Computed properties of FrMgI3 (P63/mmc)

The starting structure is a guess, made by putting other elements into another crystal's structure, with its cell estimated from like compounds, by learned potentials and a fit to DFT's volumes.

The geometry is from HSE06 (our DFT code, 480 eV cutoff) under symmetry constraints. Values from r2SCAN (our DFT code) and the machine-learned potential PET-MAD-S 1.6+D3(BJ) follow a separate relaxation.

Computing times, on virtual CPUs of a shared AMD EPYC server
Method | k-points | One run
HSE06 (our DFT code) | 3×3×4 | 54 s on 4 CPUs
HSE06 (VASP) | 2×2×3 | not given
r2SCAN (our DFT code) | 3×3×4 | 42 s on 1 CPU
SCAN (VASP) | 3×3×4 | not given
OFR2 (VASP) | 3×3×4 | not given
B3PW91 (VASP) | 2×2×3 | not given
PET-MAD-S 1.6+D3(BJ) | n/a | under 1 s on 1 CPU
One run is the wall time to compute the 10-atom cell from scratch, at fixed geometry with those k-points, plus any analysis of its bands, orbitals and charges, which differs between methods. Semilocal runs correct the energies, forces and stresses of HSE06 (VASP) and B3PW91 (VASP) for a coarse k-mesh, and a single run's time leaves them out.

Spin-orbit coupling is left out of the properties listed below, though the crystal holds I. The formation energy's elemental references include the I2 molecule.

data_FrMgI3
_symmetry_space_group_name_H-M 'P63/mmc'
_symmetry_Int_Tables_number 194
_cell_length_a 8.415
_cell_length_b 8.415
_cell_length_c 7.093
_cell_angle_alpha 90
_cell_angle_beta 90
_cell_angle_gamma 120
loop_
_atom_site_label
_atom_site_fract_x
_atom_site_fract_y
_atom_site_fract_z
Mg1 0 0 0
I1 0.3192 0.1596 0.25
Fr1 0.3333 0.6667 0.25

Mg has 6 I at 2.92 Å.

Property | Method and value
Band gap (eV) | HSE06 gives 4.14, r2SCAN gives 3.72
Formation energy (eV/atom) | HSE06 gives −1.480, r2SCAN gives −1.607, PET-MAD-S 1.6+D3(BJ) gives −1.710
Volume per atom (Å³) | HSE06 gives 43.50, r2SCAN gives 42.78, PET-MAD-S 1.6+D3(BJ) gives 40.90
Bulk modulus (GPa) | PET-MAD-S 1.6+D3(BJ) gives 14
Harmonic-mean electron mass (m_e) | r2SCAN gives 0.481
Harmonic-mean hole mass (m_e) | r2SCAN gives 1.05

In HSE06 the gap is indirect; the valence edge is mainly I p.

At 0 K, HSE06 finds no imaginary vibration at the zone centre, though PBEsol in our DFT code finds a vibration that is very soft or unstable.